Relaxed point defects in CuLi7Si4Sr4O16 (P-4)

Each is one defect in a periodic cell, named by the atoms that it adds and removes. Nearby atoms may have rearranged, and its site needn't be the most stable one. Unless it was free, the lattice is the bulk crystal's, which may come from another functional.

Sr in place of one O atom (Cu2Li14O31Si8Sr9, charge +4), loosely relaxed in r2SCAN:
64
Lattice="0 7.3262 -6.6839 7.3262 0 -6.6839 -7.3262 0 -6.6839" pbc="T T T"
O 0.523 5.503 -17.299
O -1.972 6.865 -16.234
Sr 2.165 5.593 -15.106
O -3.278 5.485 -14.398
Sr -0.704 4.79 -14.305
O 0.481 2.074 -14.091
O 4.198 5.5 -13.956
Li -3.653 7.307 -13.464
Cu 0.059 0.147 -13.134
O -1.753 3.347 -12.713
O -5.467 6.821 -12.615
Li 0.197 3.072 -12.525
O 1.924 6.8 -12.497
O 1.854 4.15 -12.449
Sr 5.668 5.502 -11.887
Si -1.816 1.971 -11.738
Sr 2.027 1.704 -11.616
Si -5.492 5.496 -11.619
Si 1.865 5.475 -11.505
Sr -1.85 5.55 -11.344
O -0.406 2.018 -10.891
O 4.264 1.656 -10.766
O -3.129 2.014 -10.789
O -4.139 5.542 -10.689
O 0.556 5.512 -10.559
O 3.271 5.531 -10.469
Li 0.022 0.048 -10.115
Li -3.735 0.405 -10.071
Li 3.644 3.326 -10.094
Li 3.699 0.018 -9.975
Li -3.65 3.666 -9.98
Li 0.093 3.643 -9.895
O 5.338 4.17 -9.56
O 1.86 0.513 -9.307
O 1.919 3.181 -9.289
O -5.48 3.283 -9.282
Si 4.484 5.54 -9.27
O -1.864 4.135 -9.246
O -1.827 6.793 -9.218
Sr 5.519 1.726 -8.395
Sr -1.785 1.822 -8.339
Si 1.885 1.844 -8.335
Si -5.475 1.938 -8.326
Si -1.827 5.449 -8.274
Sr 1.636 5.556 -8.222
O 3.217 1.817 -7.372
O -4.144 1.867 -7.362
O 0.542 1.865 -7.384
O -0.508 5.375 -7.328
Li 3.587 3.696 -6.757
Li 0.025 3.584 -6.665
Li 3.728 0.061 -6.624
Li -3.608 3.619 -6.645
Cu 0.147 0.063 -6.304
O -1.731 0.384 -6.039
O 5.492 0.623 -5.996
O -1.804 3.094 -5.986
O 1.82 4.181 -5.906
Si -1.749 1.765 -5.05
Sr 1.916 1.937 -5.01
O -0.409 1.768 -4.112
Li 0.107 3.599 -3.555
Li 0.12 0.07 -3.29
O 1.857 0.592 -2.589

Sr in place of one O atom (Cu2Li14O31Si8Sr9, charge +3, atomic moments summing to 0.5 μB), loosely relaxed in r2SCAN:
64
Lattice="0 7.3262 -6.6839 7.3262 0 -6.6839 -7.3262 0 -6.6839" pbc="T T T"
O 0.523 5.527 -17.32
O -2.013 6.907 -16.275
Si -2.777 5.56 -15.859
Sr 2.193 5.717 -15.099
Sr -0.407 4.395 -14.446
O -3.257 5.509 -14.326
O 0.502 2.062 -13.985
O 4.227 5.516 -13.991
Cu 0.035 7.215 -13.401
Li -3.624 7.306 -13.445
Cu 0.048 0.126 -13.085
O -1.749 3.316 -12.71
O -5.47 6.813 -12.639
O 1.96 4.131 -12.363
Li 0.193 3.135 -12.336
O 2.173 6.823 -12.333
Sr 5.625 5.514 -11.884
Si -1.839 1.963 -11.723
Sr 2.031 1.697 -11.616
Si -5.494 5.496 -11.636
Si 1.933 5.485 -11.454
Sr -1.81 5.564 -11.502
O -3.189 2.005 -10.826
O -0.442 2.019 -10.847
O 4.241 1.755 -10.703
O -4.124 5.547 -10.735
O 0.565 5.511 -10.578
O 3.271 5.483 -10.323
Li -3.805 0.335 -10.161
Li 3.595 3.426 -10.076
Li -0.012 0.013 -10.016
Li -3.683 3.683 -10.016
Li 0.047 3.673 -9.846
O 5.361 4.19 -9.54
O 1.911 0.561 -9.37
O 1.872 3.215 -9.251
O -1.878 4.121 -9.29
O -1.813 6.78 -9.281
O -5.571 3.342 -9.192
Sr 5.494 1.686 -8.4
Si 1.884 1.852 -8.35
Sr -1.822 1.802 -8.33
Si -5.497 1.952 -8.296
Si -1.818 5.439 -8.328
Sr 1.657 5.581 -8.222
O 0.534 1.82 -7.403
O 3.212 1.814 -7.381
O -4.145 1.883 -7.371
O -0.506 5.349 -7.372
Li 0.008 3.586 -6.699
Li 3.616 3.699 -6.727
Li 3.751 0.067 -6.582
Li -3.623 3.642 -6.638
O -1.843 0.454 -5.96
O 5.505 0.613 -5.987
O -1.795 3.136 -5.963
O 1.792 4.16 -5.894
Sr 1.826 1.846 -5.075
Si -1.778 1.808 -5.012
O -0.444 1.813 -4.06
Li 0.133 3.627 -3.681
Li -3.572 0.017 -3.382
Li 0.088 0.055 -3.339
O 1.799 0.629 -2.579

Cu in place of one O atom (Cu3Li14O31Si8Sr8, charge +1), loosely relaxed in r2SCAN:
64
Lattice="0 7.3262 -6.6839 7.3262 0 -6.6839 -7.3262 0 -6.6839" pbc="T T T"
O 0.523 5.504 -17.446
Li 0.008 3.694 -16.658
O -1.826 6.852 -16.052
Sr 2.031 5.572 -15.247
Si -1.835 5.506 -15.095
O 0.491 1.821 -14.143
O -3.169 5.53 -14.13
O 4.155 5.473 -14.053
Cu -0.072 5.049 -13.766
Li -3.647 7.319 -13.416
Li 3.642 7.324 -13.373
Li -0.088 2.978 -12.832
O 1.447 4.226 -12.709
O -5.409 6.846 -12.658
O 1.813 6.861 -12.657
O -1.963 3.171 -12.647
Si -1.917 1.832 -11.683
Sr 1.938 1.794 -11.679
Si -5.484 5.492 -11.734
Si 1.733 5.521 -11.691
Sr 5.519 5.487 -11.711
Sr -1.888 5.518 -11.595
O -0.468 1.925 -10.899
O 3.142 5.404 -10.882
O -4.149 5.483 -10.767
O -3.185 1.829 -10.667
O 4.179 1.864 -10.734
O 0.473 5.571 -10.65
Li -0.001 0.024 -10.08
Li 3.661 7.313 -10.076
Li -3.648 3.621 -10.043
Li 0.012 3.686 -9.996
Li 3.65 3.694 -10.048
O 1.847 0.545 -9.397
O 1.854 3.207 -9.352
O 5.446 4.176 -9.39
O -5.467 3.194 -9.327
O -1.867 4.152 -9.315
O -1.893 6.834 -9.296
Sr -1.849 1.824 -8.357
Si -5.462 1.854 -8.379
Si 1.842 1.864 -8.409
Sr 5.468 1.865 -8.375
Si -1.855 5.487 -8.356
Sr 1.828 5.527 -8.372
O 0.479 1.903 -7.485
O 3.15 1.823 -7.425
O -4.166 1.893 -7.365
O -0.498 5.441 -7.428
Cu -0.025 7.313 -6.77
Li -3.596 3.675 -6.707
Li 0.008 3.666 -6.709
Li 3.641 3.697 -6.738
Cu -0.032 0.045 -6.597
O -1.805 3.168 -5.99
O 1.831 4.167 -6.011
O -1.874 0.502 -5.944
O 5.368 0.489 -5.934
Si -1.811 1.865 -5
Sr 1.828 1.872 -5.011
O -0.479 1.848 -4.046
Li -3.614 0.076 -3.386
Li 0.003 0.049 -3.281
O 1.905 0.517 -2.645

Cu in place of one O atom (Cu3Li14O31Si8Sr8, charge -1), loosely relaxed in r2SCAN:
64
Lattice="0 7.3262 -6.6839 7.3262 0 -6.6839 -7.3262 0 -6.6839" pbc="T T T"
Cu 0.012 7.294 -19.995
O 0.522 5.475 -17.441
Li -0.008 7.272 -16.668
Li -0.026 3.7 -16.619
O -1.887 6.735 -16.083
Sr 2.012 5.515 -15.197
Si -1.836 5.361 -15.121
O 0.505 1.847 -14.124
O -3.177 5.429 -14.132
O 4.183 5.497 -14.07
Cu -0.079 5.524 -13.798
Li -3.631 3.68 -13.361
Li 3.669 3.699 -13.359
Li -3.698 7.28 -13.423
Li -0.039 3.367 -13.256
O 1.681 4.332 -12.76
O -1.843 3.178 -12.574
O -5.413 6.864 -12.608
O 2.482 6.987 -12.093
Sr 1.868 1.874 -11.666
Si -5.468 5.491 -11.706
Sr 5.408 5.485 -11.658
Sr -1.788 5.58 -11.653
Si -1.833 1.839 -11.629
Si 1.866 5.545 -11.62
O -4.124 5.476 -10.753
O -3.153 1.848 -10.668
O -0.474 1.827 -10.711
O 3.14 5.146 -10.652
O 4.132 1.853 -10.625
O 0.529 5.515 -10.641
Li 3.516 7.245 -10.287
Li -3.589 3.628 -10.038
Li -0.004 3.647 -9.959
Li 3.639 3.557 -9.941
O 5.402 4.064 -9.46
O -5.458 3.158 -9.355
O 1.819 3.153 -9.371
O 1.857 0.521 -9.346
O -1.843 4.124 -9.291
O -1.841 6.813 -9.306
Si -5.464 1.844 -8.37
Sr 5.508 1.824 -8.359
Si 1.844 1.858 -8.386
Si -1.822 5.471 -8.357
Sr 1.853 5.452 -8.389
Sr -1.857 1.701 -8.327
O -4.171 1.909 -7.373
O 3.178 1.86 -7.427
O 0.497 2.062 -7.448
O -0.476 5.426 -7.421
Li 3.737 0.058 -6.665
Cu 0.181 0.285 -6.668
Li -0.032 3.705 -6.639
O 1.861 4.184 -5.997
O -2.128 0.535 -5.881
O 5.472 0.519 -5.926
O -1.868 3.176 -5.93
Si -1.904 1.854 -4.957
Sr 1.838 1.908 -4.965
O -0.522 1.812 -4.056
Li -3.631 0.038 -3.403
Li 0.05 0.013 -3.355
O 1.875 0.486 -2.593

Cu in place of one O atom (Cu3Li14O31Si8Sr8, charge -3), loosely relaxed in r2SCAN:
64
Lattice="0 7.3262 -6.6839 7.3262 0 -6.6839 -7.3262 0 -6.6839" pbc="T T T"
O 0.511 5.531 -17.457
Li -0.077 7.219 -16.557
Li -0.02 3.842 -16.539
O -2.049 6.844 -16.235
Si -1.843 5.512 -15.215
Sr 1.968 5.562 -15.071
O -3.182 5.459 -14.186
O 0.57 1.793 -14.077
O 4.208 5.419 -14.091
Cu -0.146 5.441 -13.83
Li -3.668 7.243 -13.434
Li -3.644 3.719 -13.343
Li 0.262 3.371 -13.091
O -5.387 6.779 -12.672
O -1.872 3.157 -12.574
O 2.119 3.894 -12.365
O 2.355 6.88 -12.448
Si 1.713 5.453 -11.776
Si -5.454 5.477 -11.681
Sr -1.721 5.533 -11.703
Sr 5.287 5.505 -11.706
Sr 1.919 1.672 -11.586
Si -1.852 1.827 -11.641
O -0.488 1.816 -10.719
O -3.188 1.857 -10.701
O -4.123 5.503 -10.715
O 3.024 5.44 -10.62
O 0.481 5.509 -10.585
O 4.156 1.929 -10.489
Li 3.495 7.256 -10.243
Li -3.631 3.656 -10.054
Li 3.528 3.719 -10.135
Li 0.042 3.663 -10.016
O 5.342 4.207 -9.579
O 1.835 3.181 -9.359
O 1.912 0.547 -9.291
O -5.429 3.18 -9.328
O -1.822 4.128 -9.337
O -1.821 6.841 -9.238
Sr -1.834 1.729 -8.37
Si -5.447 1.836 -8.391
Si 1.886 1.904 -8.362
Si -1.803 5.45 -8.369
Sr 1.858 5.496 -8.447
Sr 5.566 2.059 -8.309
O -4.109 1.787 -7.458
O 3.215 1.913 -7.406
O 0.549 2.102 -7.418
O -0.468 5.381 -7.414
Li 3.773 0.081 -6.754
Cu 0.011 0.245 -6.836
Li -3.638 3.552 -6.653
Cu -0.003 7.268 -6.744
Li -0.011 3.704 -6.582
O 5.464 0.515 -5.946
O -1.853 3.126 -5.911
O 1.879 4.126 -5.909
O -2.265 0.501 -5.675
Sr 1.799 1.794 -5.006
Si -1.921 1.861 -4.865
O -0.52 1.837 -3.999
Li -3.525 0.044 -3.351
Li -0.005 0.007 -3.315
O 1.815 0.527 -2.68

Cu in place of one O atom (Cu3Li14O31Si8Sr8, charge -2, atomic moments summing to 0.5 μB), loosely relaxed in r2SCAN:
64
Lattice="0 7.3262 -6.6839 7.3262 0 -6.6839 -7.3262 0 -6.6839" pbc="T T T"
Cu 0.006 7.293 -19.998
O 0.504 5.487 -17.456
Li -0.044 3.772 -16.606
Li -0.043 7.214 -16.607
O -2.047 6.797 -16.244
Si -1.908 5.45 -15.251
Sr 1.95 5.5 -15.097
O -3.222 5.45 -14.206
O 0.545 1.851 -14.069
O 4.187 5.488 -14.096
Cu -0.234 5.56 -13.91
Li -3.622 3.707 -13.367
Li -3.694 7.26 -13.434
Li 0.099 3.431 -13.157
O -1.839 3.174 -12.572
O 1.997 4.114 -12.555
O -5.406 6.829 -12.622
O 2.452 6.93 -12.204
Si -5.461 5.483 -11.682
Sr 5.335 5.496 -11.714
Sr -1.749 5.561 -11.681
Si -1.841 1.839 -11.63
Sr 1.888 1.791 -11.636
Si 1.867 5.491 -11.621
O -0.483 1.813 -10.703
O -3.173 1.871 -10.688
O -4.129 5.483 -10.717
O 4.138 1.869 -10.58
O 0.517 5.48 -10.638
O 3.102 5.308 -10.521
Li 3.478 7.24 -10.284
Li -3.595 3.644 -10.017
Li 0.004 3.637 -9.986
Li 3.59 3.618 -10.009
O 5.355 4.123 -9.564
O 1.819 3.154 -9.377
O 1.888 0.521 -9.316
O -5.454 3.166 -9.335
O -1.824 4.12 -9.297
O -1.807 6.828 -9.287
Si -5.465 1.836 -8.373
Si 1.875 1.874 -8.378
Si -1.812 5.468 -8.365
Sr 1.82 5.466 -8.391
Sr -1.814 1.655 -8.318
Sr 5.555 1.934 -8.342
O -4.134 1.827 -7.429
O 3.217 1.885 -7.432
O 0.551 2.086 -7.412
O -0.489 5.411 -7.395
Li 3.749 0.081 -6.711
Cu 0.25 0.254 -6.718
Li -3.639 3.617 -6.693
Li -0.026 3.704 -6.603
O 1.878 4.167 -5.96
O 5.467 0.529 -5.944
O -1.866 3.151 -5.933
O -2.176 0.516 -5.815
Sr 1.834 1.885 -4.959
Si -1.913 1.85 -4.929
O -0.524 1.829 -4.038
Li 0.03 0.007 -3.373
Li -3.598 0.028 -3.348
O 1.803 0.504 -2.631

Cu in place of one Sr atom (Cu3Li14O32Si8Sr7, charge -2, atomic moments summing to 0.7 μB), loosely relaxed in r2SCAN:
64
Lattice="0 7.3262 -6.6839 7.3262 0 -6.6839 -7.3262 0 -6.6839" pbc="T T T"
O 0.652 5.561 -17.29
Li -0.215 7.215 -16.884
O -1.823 6.923 -15.827
Sr 1.832 5.547 -15.08
Si -1.836 5.521 -15.007
O 4.125 5.385 -14.345
O 0.52 2.116 -14.13
O -3.165 5.49 -14.056
O -0.482 5.484 -14.044
Li -3.659 3.709 -13.351
Li 0.031 3.737 -13.318
Li 3.701 3.761 -13.311
Li 3.896 6.917 -13.184
Cu 6.449 6.386 -12.74
O -1.828 3.282 -12.619
O 1.878 4.161 -12.586
O -5.357 6.826 -12.644
O 2.061 6.814 -12.59
Sr 1.771 1.77 -11.779
Si -1.84 1.915 -11.719
Si -5.422 5.529 -11.65
Sr -1.807 5.572 -11.732
Si 1.902 5.49 -11.632
Cu 5.31 4.915 -11.35
O -0.5 1.833 -10.783
O 0.508 5.56 -10.772
O -3.159 1.842 -10.749
O 4.131 1.875 -10.712
O -4.059 5.523 -10.73
O 3.164 5.445 -10.585
Li 4.01 7.172 -10.306
Li -3.669 3.704 -10.088
Li 0.03 3.724 -10.081
Li 3.673 0.042 -10.023
Li 3.622 3.649 -9.96
O -1.827 4.145 -9.554
O -5.435 3.214 -9.421
O -1.792 6.843 -9.377
O 1.894 0.56 -9.315
O 1.754 3.23 -9.344
O 5.517 4.183 -9.273
Si -1.835 5.43 -8.538
Si -5.502 1.922 -8.404
Sr -1.834 1.922 -8.373
Si 1.858 1.907 -8.385
Sr 5.561 1.809 -8.318
Sr 1.832 5.61 -8.317
O -0.463 5.262 -7.662
O -4.155 1.872 -7.455
O 3.195 2.021 -7.46
O 0.526 1.884 -7.386
Cu 0.016 0.041 -6.881
Li -3.649 0.043 -6.751
Li -0.085 3.787 -6.507
O 5.392 0.683 -6.1
O -1.888 3.157 -5.999
O -1.943 0.522 -5.947
O 1.841 4.17 -5.892
Sr 1.864 1.806 -5.036
Si -1.876 1.862 -5.001
O -0.506 1.874 -4.098
Li 0.013 0.037 -3.378
Li -0.003 3.756 -3.438
O 1.719 0.561 -2.627

Cu in place of one Si atom (Cu3Li14O32Si7Sr8, charge -3), loosely relaxed in r2SCAN:
64
Lattice="0 7.3262 -6.6839 7.3262 0 -6.6839 -7.3262 0 -6.6839" pbc="T T T"
Cu -0.066 7.255 -19.806
O 0.537 5.489 -17.338
Li -0.017 3.681 -16.653
Li -0.016 7.318 -16.726
O -1.845 7.163 -16.443
Cu -1.992 5.801 -15.06
Sr 1.81 5.505 -15.002
O 0.518 1.94 -14.122
O 4.175 5.464 -14.12
O -0.211 5.445 -13.784
O -3.428 5.436 -13.736
Cu -0.128 7.299 -13.743
Li 0.007 3.684 -13.368
Li -3.657 7.262 -13.383
Li 3.758 7.287 -13.38
Li -3.652 3.649 -13.344
O -1.817 3.144 -12.745
O 1.971 4.124 -12.585
O -5.549 6.828 -12.599
O 2.16 6.82 -12.507
Sr -1.803 5.492 -11.89
Sr 1.833 1.841 -11.698
Si -1.836 1.876 -11.715
Si -5.499 5.459 -11.66
Si 1.91 5.463 -11.635
Sr 5.491 5.444 -11.456
O -3.222 1.97 -10.841
O -0.479 1.987 -10.796
O -4.14 5.497 -10.751
O 0.523 5.502 -10.755
O 4.116 1.808 -10.712
O 3.163 5.398 -10.584
Li -3.667 3.719 -10.087
Li -3.62 7.291 -10.064
Li 3.654 7.308 -10.107
Li -0.01 3.737 -10.019
Li -0.019 7.267 -10.036
Li 3.73 3.651 -9.93
O 5.531 3.947 -9.488
O 1.86 0.508 -9.357
O -1.868 4.141 -9.374
O -5.451 3.184 -9.349
O 1.793 3.174 -9.282
O -1.828 6.83 -9.306
Sr -1.894 1.781 -8.446
Si 1.836 1.818 -8.378
Si -5.479 1.86 -8.384
Sr 5.523 1.892 -8.371
Si -1.832 5.461 -8.405
Sr 1.916 5.507 -8.314
O -0.466 5.362 -7.505
O -4.16 1.84 -7.412
O 0.473 1.811 -7.427
O 3.151 1.81 -7.406
Li -3.601 3.675 -6.671
Li -0.061 3.656 -6.673
O 5.456 0.507 -5.964
O -1.985 0.521 -5.933
O -1.831 3.162 -5.942
O 1.711 4.104 -5.893
Si -1.866 1.836 -4.976
Sr 1.782 1.775 -5.036
O -0.491 1.731 -4.083
O 1.832 0.514 -2.639

Cu in place of one Si atom (Cu3Li14O32Si7Sr8, charge -2, atomic moments summing to 1 μB), loosely relaxed in r2SCAN:
64
Lattice="0 7.3262 -6.6839 7.3262 0 -6.6839 -7.3262 0 -6.6839" pbc="T T T"
Cu -0.042 7.3 -19.852
O 0.525 5.49 -17.352
Li 0.001 3.675 -16.701
Li -0.019 7.312 -16.713
O -1.843 7.028 -16.294
Cu -1.949 5.54 -15.098
Sr 1.822 5.497 -15.015
O 0.507 1.941 -14.124
O 4.173 5.476 -14.104
O -3.39 5.471 -13.798
O -0.263 5.458 -13.829
Cu -0.035 7.304 -13.688
Li 3.725 7.307 -13.389
Li -3.676 3.678 -13.331
Li 0.023 3.698 -13.344
Li -3.698 7.293 -13.342
O -1.825 3.161 -12.712
O 1.951 4.128 -12.587
O -5.531 6.833 -12.6
O 2.09 6.827 -12.545
Sr -1.797 5.512 -11.843
Sr 1.824 1.844 -11.685
Si -1.839 1.875 -11.705
Si -5.501 5.466 -11.661
Si 1.897 5.474 -11.645
Sr 5.497 5.478 -11.567
O -3.206 1.915 -10.802
O -0.494 1.935 -10.767
O -4.139 5.493 -10.754
O 4.125 1.822 -10.722
O 0.521 5.499 -10.749
O 3.174 5.437 -10.616
Li -3.661 3.703 -10.078
Li -3.63 7.3 -10.055
Li 3.66 7.314 -10.095
Li -0.012 3.719 -10.014
Li 3.7 3.663 -9.987
Li -0.016 7.28 -10.026
O 5.523 3.996 -9.513
O -5.454 3.181 -9.352
O -1.864 4.139 -9.355
O 1.863 0.509 -9.348
O 1.805 3.178 -9.292
O -1.83 6.831 -9.306
Sr -1.872 1.791 -8.413
Si 1.848 1.826 -8.375
Si -5.483 1.858 -8.384
Sr 5.517 1.873 -8.371
Si -1.835 5.467 -8.394
Sr 1.876 5.51 -8.324
O -0.475 5.382 -7.479
O -4.164 1.834 -7.41
O 0.491 1.827 -7.416
O 3.166 1.829 -7.406
Li -3.62 3.668 -6.674
Li -0.04 3.658 -6.674
O -1.977 0.522 -5.962
O 5.455 0.511 -5.96
O -1.83 3.168 -5.954
O 1.733 4.116 -5.905
Si -1.865 1.835 -4.997
Sr 1.793 1.785 -5.023
O -0.501 1.758 -4.083
O 1.827 0.51 -2.636

Si in place of one O atom (Cu2Li14O31Si9Sr8, charge +2), loosely relaxed in r2SCAN:
64
Lattice="0 7.3262 -6.6839 7.3262 0 -6.6839 -7.3262 0 -6.6839" pbc="T T T"
O 0.456 5.516 -17.394
Li -0.017 7.311 -16.729
O -1.868 6.93 -16.063
Si -2.156 5.555 -15.234
Sr 1.92 5.464 -15.087
O -3.471 5.571 -14.297
O 0.524 1.807 -14.158
O 4.13 5.509 -14.037
Si -0.645 4.664 -13.814
Li -3.721 7.309 -13.487
Cu 0.023 0.015 -13.327
Cu -0.071 7.171 -13.191
O -1.708 3.486 -12.89
Li 0.503 3.06 -12.816
O 1.739 6.669 -12.797
O -5.468 6.783 -12.656
O 2.087 3.965 -12.317
Si -1.776 2.027 -11.855
Sr 5.477 5.542 -11.759
Si 1.858 5.445 -11.661
Si -5.535 5.471 -11.664
Sr 2.021 1.615 -11.558
Sr -1.943 5.636 -11.38
O -0.379 2.075 -11.033
O -3.086 2.105 -10.917
O 4.237 1.716 -10.709
O -4.217 5.541 -10.672
O 0.493 5.501 -10.743
O 3.182 5.719 -10.749
Li 3.523 3.717 -10.174
Li 0.076 3.692 -10.067
Li -3.677 0.104 -10.049
Li -3.693 3.689 -10.033
Li 3.656 0.012 -9.842
O 5.328 4.209 -9.493
O -5.449 3.181 -9.362
O 1.803 0.499 -9.28
O 1.816 3.178 -9.266
O -1.843 4.188 -9.281
O -1.812 6.835 -9.219
Sr 5.515 1.859 -8.467
Si -5.45 1.842 -8.416
Sr -1.808 1.898 -8.359
Sr 1.643 5.562 -8.423
Si 1.82 1.839 -8.32
Si -1.846 5.485 -8.276
O -4.126 1.818 -7.445
O 3.176 1.836 -7.394
O 0.487 1.821 -7.348
O -0.536 5.415 -7.299
Li 3.685 0.039 -6.752
Li 3.46 3.762 -6.833
Li -3.646 3.601 -6.638
Li 0.007 3.638 -6.606
O 5.462 0.701 -6.114
O -1.838 0.456 -6.016
O -1.851 3.144 -5.966
O 1.803 4.121 -5.896
Si -1.796 1.816 -5.025
Sr 1.877 1.809 -5.038
O -0.447 1.811 -4.103
Li 0.042 3.668 -3.397
Li 0.062 0.068 -3.338
O 1.873 0.536 -2.719

Si in place of one O atom (Cu2Li14O31Si9Sr8, charge +4), loosely relaxed in r2SCAN:
64
Lattice="0 7.3262 -6.6839 7.3262 0 -6.6839 -7.3262 0 -6.6839" pbc="T T T"
O 0.298 5.65 -16.876
Si -1.006 5.119 -15.941
O -1.894 6.697 -15.761
Sr 1.985 5.442 -14.904
O 0.449 1.827 -14.154
O -0.65 5.376 -14.239
O 4.211 5.485 -14.098
Si -1.989 6.401 -14.123
O -3.316 5.63 -13.713
Li -3.468 3.674 -13.359
Li -0.002 3.561 -13.344
Li -4.135 7.325 -13.103
O 1.832 4.123 -12.685
O 1.925 6.769 -12.654
O -1.784 3.186 -12.638
O -5.769 6.776 -12.324
Sr 5.482 5.503 -12.067
Si -1.829 1.829 -11.709
Sr 1.728 1.844 -11.726
Si 1.878 5.424 -11.686
Sr -1.824 5.358 -11.429
Si -5.7 5.463 -11.398
O 4.156 1.615 -11.001
O 3.276 5.442 -10.812
O -3.138 1.831 -10.711
O -0.511 1.799 -10.727
O 0.552 5.44 -10.729
O -4.293 5.415 -10.602
Li 3.598 3.583 -10.334
Li -3.698 7.274 -10.062
Li 0.052 7.272 -10.067
Li 3.643 7.274 -10.108
Li -3.761 3.626 -10.025
Li 0.075 3.61 -9.979
Li 0.21 0.279 -9.89
O 1.978 3.186 -9.473
O -1.861 4.164 -9.368
O -1.859 6.819 -9.377
O 1.989 0.509 -9.256
O -5.491 3.12 -9.306
Sr -1.923 1.977 -8.505
Si -5.502 1.76 -8.387
Sr 5.488 1.751 -8.419
Si 1.927 1.923 -8.44
Si -1.827 5.496 -8.42
Sr 1.85 5.469 -8.446
O 0.447 2.021 -7.693
O -0.457 5.427 -7.51
O -4.215 1.693 -7.365
O 3.154 2.013 -7.356
Cu -0.022 7.31 -6.918
Li 3.658 0.067 -6.773
Cu 0.457 0.326 -6.791
Li -3.721 3.501 -6.686
Li -0.064 3.603 -6.732
O -1.808 0.3 -6.355
O -1.864 3.038 -6.142
O 5.374 0.519 -6.004
O 1.2 4.084 -5.418
Si -1.826 1.718 -5.21
Sr 1.994 1.767 -4.998
O -0.483 1.591 -4.321
Li 0.296 3.301 -3.787
O 1.858 0.45 -2.692

Si in place of one O atom (Cu2Li14O31Si9Sr8, charge -2), loosely relaxed in r2SCAN:
64
Lattice="0 7.3262 -6.6839 7.3262 0 -6.6839 -7.3262 0 -6.6839" pbc="T T T"
O 0.522 5.497 -17.514
Li 0.029 4.007 -16.354
Li -0.008 7.026 -16.372
O -2.102 6.858 -16.183
Sr 2.313 5.515 -15.257
Si -2.05 5.519 -15.192
O -3.367 5.487 -14.189
O 0.543 1.88 -14.097
Si -0.189 5.431 -14.131
O 4.281 5.467 -13.923
Li -3.672 3.7 -13.375
Li -3.733 7.289 -13.432
Cu -0.028 0.001 -13.25
Li 0.162 3.42 -13.088
O -5.462 6.822 -12.712
O -1.894 3.152 -12.58
O 2.026 4.047 -12.415
O 2.171 6.881 -12.416
Si -5.479 5.473 -11.773
Sr -1.769 5.54 -11.73
Sr 5.447 5.479 -11.653
Sr 1.848 1.736 -11.61
Si -1.858 1.834 -11.625
Si 1.882 5.473 -11.607
O -4.107 5.489 -10.871
O -3.214 1.821 -10.718
O -0.51 1.877 -10.691
O 0.501 5.504 -10.688
O 4.127 1.934 -10.6
O 3.133 5.465 -10.553
Li -3.578 3.588 -10.118
Li 3.555 3.687 -10.056
Li -0.019 3.659 -9.989
O 5.284 4.163 -9.481
O 1.963 0.549 -9.351
O -5.396 3.173 -9.378
O 1.816 3.193 -9.334
O -1.889 4.128 -9.266
O -1.863 6.819 -9.222
Si -5.459 1.866 -8.386
Si 1.913 1.877 -8.38
Sr 1.77 5.518 -8.408
Sr -1.8 1.681 -8.289
Sr 5.551 1.968 -8.338
Si -1.804 5.456 -8.304
O -4.133 1.841 -7.429
O 3.23 1.868 -7.41
O 0.58 1.988 -7.4
O -0.444 5.377 -7.412
Cu 0.362 0.098 -6.944
Li 3.74 0.065 -6.64
Li -3.622 3.591 -6.606
Li -0.002 3.665 -6.634
O 1.839 4.134 -6.014
O 5.474 0.504 -5.918
O -1.808 3.128 -5.935
O -2.21 0.499 -5.787
Sr 1.76 1.87 -4.96
Si -1.909 1.838 -4.924
O -0.545 1.749 -4.016
Li 3.518 0.006 -3.471
Li -3.519 0.085 -3.454
Li -0.021 0.002 -3.323
O 1.793 0.526 -2.642

Si in place of one O atom (Cu2Li14O31Si9Sr8, charge -4), loosely relaxed in r2SCAN:
64
Lattice="0 7.3262 -6.6839 7.3262 0 -6.6839 -7.3262 0 -6.6839" pbc="T T T"
O 0.577 5.549 -17.341
Li 0.127 3.809 -16.614
Li -3.611 7.054 -16.424
O -1.52 6.81 -16.298
Si -1.54 5.395 -15.382
Sr 1.859 5.598 -15.074
O -0.211 4.606 -14.758
Si -3.331 5.454 -14.185
O 0.526 1.901 -14.106
O 4.121 5.413 -14.114
Cu -0.134 7.151 -13.412
Li 0.135 3.615 -13.288
Cu -0.008 0.109 -13.121
O 2.156 6.788 -12.696
O 1.901 4.122 -12.648
O -1.761 3.191 -12.466
O -5.575 6.847 -12.533
Sr 5.472 5.532 -11.797
Si 1.909 5.493 -11.744
Sr -1.829 5.599 -11.685
Si -1.817 1.818 -11.604
Sr 2.012 1.878 -11.584
Si -5.452 5.459 -11.626
O 0.526 5.502 -10.847
O -3.163 1.762 -10.681
O -0.439 1.796 -10.72
O -4.124 5.479 -10.656
O 3.174 5.506 -10.739
O 4.099 2.204 -10.257
Li 0.162 0.021 -10.143
Li -0.073 3.581 -10.078
Li -3.638 3.604 -10.037
O 5.594 4.225 -9.892
Li 3.676 3.997 -9.729
O -5.405 3.15 -9.396
O 1.741 3.224 -9.433
O 1.887 0.592 -9.331
O -1.817 4.1 -9.316
O -1.784 6.808 -9.193
Sr 1.469 5.523 -8.52
Si -5.5 1.854 -8.417
Si 1.832 1.952 -8.398
Sr -1.798 1.56 -8.252
Si -1.858 5.414 -8.339
Sr 5.505 2.312 -8.228
O -4.177 1.858 -7.455
O 0.496 2.13 -7.488
O 3.121 1.852 -7.375
O -0.596 5.307 -7.303
Li 3.747 0.063 -6.81
Li -3.673 3.628 -6.752
Li -3.922 0.157 -6.585
Li -0.081 3.611 -6.534
Li 3.452 3.471 -6.417
O 5.441 0.568 -6
O -1.987 3.052 -5.913
O 1.707 4.033 -5.732
O -2.733 0.548 -5.245
Sr 1.681 1.656 -5.02
Si -2.071 1.937 -4.71
O -0.604 1.803 -3.988
Li -3.504 0.094 -3.42
Li -0.151 0.1 -3.323
O 1.702 0.519 -2.678
